Relaxed crystal structures

Tl2MnSnTe4 (I-42m), relaxed in HSE06:
{"group": "I-42m", "cell": {"a": 8.637, "c": 7.159}, "sites": [["Tl", "4c", 0, 0.5, 0], ["Mn", "2a", 0, 0, 0], ["Sn", "2b", 0, 0, 0.5], ["Te", "8i", 0.1748, 0.1748, 0.2538]]}

Cd2MnTe3 (Imm2), relaxed in r2SCAN+rVV10:
{"group": "Imm2", "cell": {"a": 4.568, "b": 13.679, "c": 6.415}, "sites": [["Mn", "2a", 0, 0, 0], ["Cd", "4d", 0, 0.3343, 0.9954], ["Te", "2b", 0, 0.5, 0.7318], ["Te", "4d", 0, 0.1619, 0.754]]}

Ba2MnTe3 (Pnma), relaxed in r2SCANh:
{"group": "Pnma", "cell": {"a": 9.822, "b": 4.778, "c": 19.076}, "sites": [["Ba", "4c", 0.0819, 0.25, 0.2117], ["Ba", "4c", 0.2475, 0.25, 0.9588], ["Mn", "4c", 0.1302, 0.25, 0.6358], ["Te", "4c", 1.001, 0.25, 0.3993], ["Te", "4c", 0.1857, 0.25, 0.7761], ["Te", "4c", 0.3789, 0.25, 0.5717]]}

Tl2MnSiTe4 (I-42m), relaxed in r2SCAN+rVV10:
{"group": "I-42m", "cell": {"a": 8.478, "c": 6.896}, "sites": [["Tl", "4c", 0, 0.5, 0], ["Mn", "2a", 0, 0, 0], ["Si", "2b", 0, 0, 0.5], ["Te", "8i", 0.1673, 0.1673, 0.2735]]}
